Relaxed structures: I4/mcm CoSn2(101) on C2/m CuAl(11-2)

2 cells of CoSn2(101) on 1 of CuAl(11-2), with [010] along [1-10]; the film is strained by +2.8% and +0.2% in the plane and −1.4% along its normal. The learned potential PET-MAD placed the film on the substrate, for up to three pairs of terminations. DFT then relaxed up to 6 Å on each side of the interface, with the rest of the substrate held and the rest of the film rigid, and the same atoms of each slab alone.

The interface (25 Al, 12 Co, 25 Cu and 24 Sn atoms), relaxed in r2SCAN+rVV10:
86
Lattice="6.3022 0 0 0.0101 8.5358 0 0 0 38.4" pbc="T T F"
Al 3.729 8.333 7.513
Cu 3.199 5.82 7.627
Al 1.278 7.46 7.713
Al 1.531 3.224 7.921
Cu 3.858 2.219 8.02
Al 5.266 4.297 8.011
Al 6.042 1.057 8.321
Cu 5.325 6.798 8.486
Cu 1.033 5.372 8.978
Al 2.221 1.096 9.452
Cu 3.146 4.152 9.561
Al 3.09 6.616 9.953
Cu 4.483 0.145 10.095
Al 4.819 2.637 10.298
Cu 5.314 5.143 10.483
Al 0.372 7.294 10.519
Al 1.15 3.696 10.905
Cu 0.32 1.233 11.004
Cu 2.389 8.354 11.585
Al 3.626 4.461 12.116
Cu 4.427 6.976 12.073
Al 4.406 0.922 12.49
Cu 5.765 3.048 12.614
Al 6.196 5.558 12.777
Cu 0.324 8.068 12.94
Al 1.673 1.658 13.063
Cu 1.668 4.144 13.48
Al 2.45 6.661 13.452
Cu 3.685 2.762 14.04
Cu 5.737 1.347 14.566
Al 4.946 7.338 14.64
Al 5.699 3.834 15.013
Cu 0.766 5.949 15.158
Al 1.193 8.445 15.314
Cu 1.628 2.449 15.459
Al 2.973 4.529 15.69
Al 3.74 1.053 15.91
Cu 2.977 7.013 16.013
Cu 5 5.619 16.602
Al 6.239 1.781 17.05
Cu 0.722 4.255 17.129
Cu 2.118 0.349 17.578
Al 0.739 6.721 17.614
Cu 2.933 5.32 18.11
Al 4.342 7.443 18.131
Al 2.304 2.786 18.187
Cu 4.256 1.461 18.287
Al 4.948 3.805 18.529
Cu 0.061 0.15 18.86
Cu 2.213 7.317 19.559
Sn 1.025 4.799 20.054
Co 3.279 3.187 20.383
Sn 4.355 0.458 20.551
Sn 4.277 5.639 20.749
Sn 1.287 1.389 20.784
Co 0.046 7.19 20.818
Sn 5.35 2.981 22.136
Sn 2.182 7.209 22.279
Co 3.193 1.31 22.62
Co 0.106 5.38 22.65
Sn 2.205 3.781 22.844
Sn 5.398 7.929 23.09
Sn 1.165 1.145 24.271
Sn 4.298 5.319 24.276
Co 0.112 3.63 24.619
Co 3.264 7.903 24.594
Sn 4.325 1.934 24.917
Sn 1.169 6.144 24.973
Sn 2.178 3.521 26.322
Sn 5.334 7.789 26.322
Co 0.078 1.827 26.623
Co 3.234 6.095 26.623
Sn 2.187 0.085 27.017
Sn 5.343 4.353 27.017
Sn 4.31 1.717 28.278
Sn 1.164 5.984 28.278
Co 0.073 0.018 28.596
Co 3.229 4.286 28.596
Sn 1.062 2.493 29.067
Sn 4.219 6.761 29.067
Co 3.284 2.411 30.454
Sn 5.143 4.24 30.524
Co 0.138 6.679 30.454
Sn 1.997 8.508 30.524
Sn 5.038 0.426 31.012
Sn 1.892 4.694 31.012

The slab of C2/m CuAl(11-2) alone (25 Al and 25 Cu atoms), relaxed in r2SCAN+rVV10:
50
Lattice="6.3022 0 0 0.0101 8.5358 0 0 0 25.6" pbc="T T F"
Al 3.729 8.333 6.879
Cu 3.199 5.82 6.993
Al 1.278 7.46 7.08
Al 1.531 3.224 7.287
Cu 3.858 2.219 7.386
Al 5.266 4.297 7.377
Al 6.042 1.057 7.687
Cu 5.325 6.798 7.852
Cu 1.033 5.372 8.344
Al 2.221 1.096 8.818
Cu 3.146 4.152 8.927
Al 3.09 6.616 9.319
Cu 4.483 0.145 9.461
Al 4.819 2.637 9.664
Cu 5.314 5.143 9.849
Al 0.372 7.294 9.885
Al 1.15 3.696 10.272
Cu 0.32 1.233 10.37
Cu 2.389 8.354 10.951
Cu 4.427 6.976 11.44
Al 3.626 4.461 11.482
Al 4.406 0.922 11.856
Cu 5.765 3.048 11.98
Al 6.196 5.558 12.143
Cu 0.324 8.068 12.306
Al 1.673 1.658 12.429
Cu 1.668 4.144 12.846
Al 2.45 6.661 12.818
Cu 3.69 2.753 13.393
Cu 5.721 1.344 13.943
Al 4.937 7.356 13.998
Al 5.688 3.824 14.4
Cu 0.767 5.951 14.499
Al 1.183 8.447 14.711
Cu 1.621 2.428 14.806
Al 2.966 4.532 15.023
Al 3.739 1.035 15.322
Cu 2.976 7.036 15.412
Cu 5.004 5.677 15.934
Al 6.273 1.75 16.511
Cu 0.735 4.235 16.452
Cu 2.079 0.394 17.009
Al 0.739 6.656 16.958
Al 2.368 2.809 17.433
Cu 2.876 5.296 17.409
Al 4.844 3.801 17.542
Al 4.308 7.369 17.658
Cu 4.254 1.333 17.755
Cu 0.008 0.028 18.241
Cu 2.168 7.271 18.755

The strained slab of I4/mcm CoSn2(101) alone (12 Co and 24 Sn atoms), relaxed in r2SCAN+rVV10:
36
Lattice="6.3022 0 0 0.0101 8.5358 0 0 0 24" pbc="T T F"
Sn 4.563 0.773 6.594
Sn 1.417 5.041 6.595
Sn 1.343 1.279 7.083
Co 3.211 3.093 7.115
Sn 4.5 5.546 7.084
Co 0.066 7.36 7.116
Sn 5.401 2.998 8.512
Sn 2.256 7.267 8.512
Co 3.252 1.194 9.016
Co 0.105 5.46 9.017
Sn 2.176 3.749 9.31
Sn 5.333 8.016 9.31
Sn 1.151 1.107 10.614
Sn 4.307 5.375 10.615
Co 0.105 3.642 10.973
Co 3.261 7.911 10.973
Sn 4.33 1.939 11.284
Sn 1.184 6.207 11.284
Sn 2.184 3.542 12.677
Sn 5.341 7.81 12.677
Co 0.085 1.849 12.977
Co 3.241 6.116 12.977
Sn 2.193 0.107 13.371
Sn 5.349 4.375 13.371
Sn 4.316 1.738 14.632
Sn 1.17 6.006 14.632
Co 0.079 0.04 14.95
Co 3.236 4.308 14.95
Sn 1.069 2.514 15.421
Sn 4.225 6.782 15.421
Co 3.29 2.433 16.808
Co 0.144 6.7 16.808
Sn 5.149 4.262 16.879
Sn 2.003 8.53 16.879
Sn 5.045 0.448 17.366
Sn 1.899 4.716 17.366

The interface (25 Al, 12 Co, 25 Cu and 24 Sn atoms), relaxed in r2SCAN+rVV10:
86
Lattice="6.3022 0 0 0.0101 8.5358 0 0 0 38.4" pbc="T T F"
Cu 1.863 1.138 7.488
Al 1.257 7.365 7.823
Al 3.765 8.29 7.819
Al 1.709 3.488 7.867
Cu 3.208 5.741 7.924
Cu 3.946 2.247 8.199
Al 5.293 4.324 8.274
Al 6.083 1.038 8.62
Cu 5.335 6.806 8.762
Cu 1.04 5.389 9.234
Cu 3.118 4.082 9.869
Al 2.361 1.5 9.958
Al 3.103 6.582 10.227
Cu 4.489 0.141 10.365
Al 4.886 2.647 10.527
Cu 5.31 5.143 10.737
Al 0.384 7.286 10.786
Al 1.127 3.74 11.189
Cu 0.33 1.224 11.274
Cu 2.393 8.35 11.82
Cu 4.432 6.975 12.341
Al 3.638 4.455 12.37
Al 4.406 0.922 12.759
Cu 5.765 3.048 12.883
Al 6.196 5.558 13.046
Cu 0.324 8.068 13.209
Al 1.673 1.658 13.332
Cu 1.668 4.144 13.749
Al 2.45 6.661 13.721
Cu 3.693 2.757 14.307
Cu 5.725 1.352 14.84
Al 4.946 7.365 14.905
Al 5.708 3.827 15.307
Cu 0.775 5.961 15.389
Al 1.207 8.455 15.538
Cu 1.657 2.416 15.777
Al 2.986 4.556 15.899
Al 3.751 1.043 16.234
Cu 2.967 7.033 16.316
Cu 5.015 5.691 16.834
Al 6.224 1.709 17.337
Cu 0.768 4.276 17.339
Al 0.818 6.727 17.818
Cu 2.009 0.421 17.855
Al 2.441 2.963 18.326
Cu 2.922 5.332 18.361
Al 4.21 7.51 18.418
Al 5.057 3.857 18.61
Cu 4.277 1.405 18.725
Cu 0.016 8.522 19.267
Co 1.144 4.087 20.256
Sn 2.153 1.226 20.411
Sn 5.584 5.938 20.418
Sn 2.437 6.441 20.804
Co 4.356 8.245 20.811
Sn 5.47 2.246 20.943
Sn 3.287 3.861 22.167
Sn 0.209 8.149 22.323
Co 1.193 2.255 22.612
Co 4.369 6.288 22.728
Sn 0.161 4.655 23.022
Sn 3.354 0.366 23.079
Sn 5.448 2.046 24.345
Sn 2.276 6.267 24.317
Co 1.245 0.323 24.637
Co 4.377 4.56 24.705
Sn 2.311 2.86 24.966
Sn 5.444 7.101 25.023
Sn 3.31 0.189 26.376
Sn 0.164 4.457 26.376
Co 4.366 2.763 26.676
Co 1.22 7.031 26.676
Sn 0.172 1.021 27.071
Sn 3.328 5.289 27.071
Sn 2.295 2.652 28.332
Sn 5.451 6.92 28.332
Co 4.361 0.954 28.649
Co 1.214 5.222 28.649
Sn 5.35 3.428 29.121
Sn 2.204 7.696 29.121
Co 1.269 3.347 30.508
Co 4.425 7.615 30.508
Sn 6.274 0.908 30.578
Sn 3.128 5.176 30.578
Sn 3.024 1.362 31.065
Sn 6.18 5.63 31.065

The slab of C2/m CuAl(11-2) alone (25 Al and 25 Cu atoms), relaxed in r2SCAN+rVV10:
50
Lattice="6.3022 0 0 0.0101 8.5358 0 0 0 25.6" pbc="T T F"
Cu 1.863 1.138 7.051
Al 1.709 3.488 7.43
Al 1.257 7.365 7.386
Al 3.765 8.29 7.382
Cu 3.208 5.741 7.487
Cu 3.946 2.247 7.762
Al 5.293 4.324 7.837
Al 6.083 1.038 8.183
Cu 5.335 6.806 8.325
Cu 1.04 5.389 8.798
Cu 3.118 4.082 9.432
Al 2.361 1.5 9.522
Al 3.103 6.582 9.79
Cu 4.489 0.141 9.928
Al 4.886 2.647 10.09
Cu 5.31 5.143 10.3
Al 0.384 7.286 10.349
Cu 0.33 1.224 10.837
Al 1.127 3.74 10.752
Cu 2.393 8.35 11.383
Al 3.638 4.455 11.933
Cu 4.432 6.975 11.905
Al 4.406 0.922 12.322
Cu 5.765 3.048 12.446
Al 6.196 5.558 12.609
Cu 0.324 8.068 12.772
Al 1.673 1.658 12.895
Cu 1.668 4.144 13.312
Al 2.45 6.661 13.284
Cu 3.698 2.752 13.841
Cu 5.715 1.341 14.42
Al 4.949 7.358 14.473
Al 5.693 3.834 14.867
Cu 0.772 5.957 14.977
Al 1.175 8.445 15.186
Cu 1.615 2.437 15.263
Al 2.997 4.53 15.434
Al 3.71 1.038 15.782
Cu 2.979 7.029 15.845
Cu 5.033 5.711 16.453
Cu 0.738 4.251 16.921
Al 6.275 1.759 16.967
Cu 2.054 0.339 17.526
Al 0.88 6.658 17.487
Cu 2.896 5.248 17.77
Al 2.343 2.786 17.88
Al 4.84 3.775 17.971
Al 4.098 7.417 18.114
Cu 4.213 1.359 18.203
Cu 6.179 8.52 18.575

The interface (25 Al, 12 Co, 25 Cu and 24 Sn atoms), relaxed in r2SCAN+rVV10:
86
Lattice="6.3022 0 0 0.0101 8.5358 0 0 0 38.4" pbc="T T F"
Cu 6.159 2.553 7.324
Cu 1.83 1.187 7.709
Al 1.92 3.657 7.864
Al 1.249 7.318 8.011
Al 3.72 8.312 8.069
Cu 3.179 5.827 8.153
Cu 3.994 2.217 8.418
Al 5.208 4.437 8.427
Al 6.101 0.803 8.976
Cu 5.325 6.84 9.004
Cu 1.034 5.375 9.489
Cu 3.105 4.062 10.07
Al 2.356 1.536 10.159
Al 3.083 6.561 10.486
Cu 4.448 0.136 10.634
Al 4.907 2.659 10.729
Cu 5.301 5.136 10.947
Al 0.378 7.273 11.037
Al 1.137 3.747 11.438
Cu 0.333 1.229 11.51
Cu 2.388 8.36 12.052
Al 3.638 4.455 12.604
Cu 4.421 6.973 12.576
Al 4.406 0.922 12.993
Cu 5.765 3.048 13.117
Al 6.196 5.558 13.279
Cu 0.324 8.068 13.442
Al 1.673 1.658 13.566
Cu 1.663 4.153 13.99
Al 2.447 6.685 13.998
Cu 3.709 2.739 14.542
Cu 5.729 1.335 15.096
Al 4.944 7.347 15.141
Al 5.679 3.867 15.502
Cu 0.77 5.987 15.672
Cu 1.632 2.446 15.877
Al 1.171 8.45 15.952
Al 3.019 4.579 16.067
Al 3.72 0.988 16.509
Cu 2.985 7.053 16.569
Cu 5.037 5.729 17.153
Cu 0.762 4.238 17.466
Al 0.015 1.721 17.6
Al 2.428 2.779 18.329
Cu 2.017 0.275 18.438
Cu 2.861 5.28 18.398
Al 0.735 6.619 18.365
Al 5.048 3.808 18.788
Cu 4.318 1.402 18.863
Al 4.075 7.35 18.917
Sn 6.224 0.279 20.294
Co 1.987 6.983 20.513
Sn 3.062 4.417 20.731
Co 5.119 2.752 21.008
Sn 3.071 0.961 21.104
Sn 6.295 5.214 21.05
Sn 4.137 6.872 22.316
Sn 0.967 2.594 22.405
Co 5.17 0.75 22.788
Co 1.964 5.235 22.843
Sn 0.949 7.659 23.068
Sn 4.148 3.33 23.296
Sn 3.062 0.699 24.468
Sn 6.232 5.048 24.484
Co 2.008 3.266 24.779
Co 5.172 7.563 24.823
Sn 6.234 1.537 25.129
Sn 3.096 5.854 25.118
Sn 4.087 3.17 26.514
Sn 0.941 7.438 26.514
Co 1.987 1.476 26.814
Co 5.144 5.744 26.814
Sn 0.95 4.002 27.208
Sn 4.106 8.27 27.208
Sn 6.219 1.366 28.47
Sn 3.073 5.634 28.47
Co 5.138 3.935 28.787
Co 1.992 8.203 28.787
Sn 2.972 2.142 29.258
Sn 6.128 6.41 29.258
Co 5.193 2.06 30.645
Co 2.047 6.328 30.645
Sn 0.75 3.889 30.716
Sn 3.906 8.157 30.716
Sn 0.645 0.076 31.203
Sn 3.801 4.344 31.203

The slab of C2/m CuAl(11-2) alone (25 Al and 25 Cu atoms), relaxed in r2SCAN+rVV10:
50
Lattice="6.3022 0 0 0.0101 8.5358 0 0 0 25.6" pbc="T T F"
Cu 6.159 2.553 7.044
Cu 1.83 1.187 7.428
Al 1.92 3.657 7.583
Al 1.249 7.318 7.731
Al 3.72 8.312 7.788
Cu 3.179 5.827 7.873
Cu 3.994 2.217 8.138
Al 5.208 4.437 8.146
Al 6.101 0.803 8.695
Cu 5.325 6.84 8.723
Cu 1.034 5.375 9.208
Cu 3.105 4.062 9.789
Al 2.356 1.536 9.878
Al 3.083 6.561 10.206
Cu 4.448 0.136 10.354
Al 4.907 2.659 10.448
Cu 5.301 5.136 10.666
Al 0.378 7.273 10.756
Cu 0.333 1.229 11.229
Al 1.137 3.747 11.158
Cu 2.388 8.36 11.772
Al 3.638 4.455 12.323
Cu 4.421 6.973 12.296
Al 4.406 0.922 12.713
Cu 5.765 3.048 12.836
Al 6.196 5.558 12.999
Cu 0.324 8.068 13.162
Al 1.673 1.658 13.285
Cu 1.66 4.136 13.717
Al 2.463 6.657 13.689
Cu 3.696 2.759 14.229
Cu 5.72 1.339 14.816
Al 4.955 7.374 14.881
Al 5.699 3.818 15.272
Cu 0.766 5.96 15.336
Al 1.204 8.464 15.55
Cu 1.574 2.437 15.695
Al 2.98 4.51 15.847
Al 3.715 1.088 16.15
Cu 2.959 7.009 16.215
Cu 5.023 5.705 16.838
Cu 0.737 4.305 17.313
Al 0.004 1.503 17.501
Al 0.757 6.803 17.811
Cu 2.124 0.304 17.893
Cu 2.844 5.354 18.146
Al 2.293 2.807 18.277
Al 4.823 3.735 18.253
Al 4.339 7.564 18.285
Cu 4.19 1.413 18.565
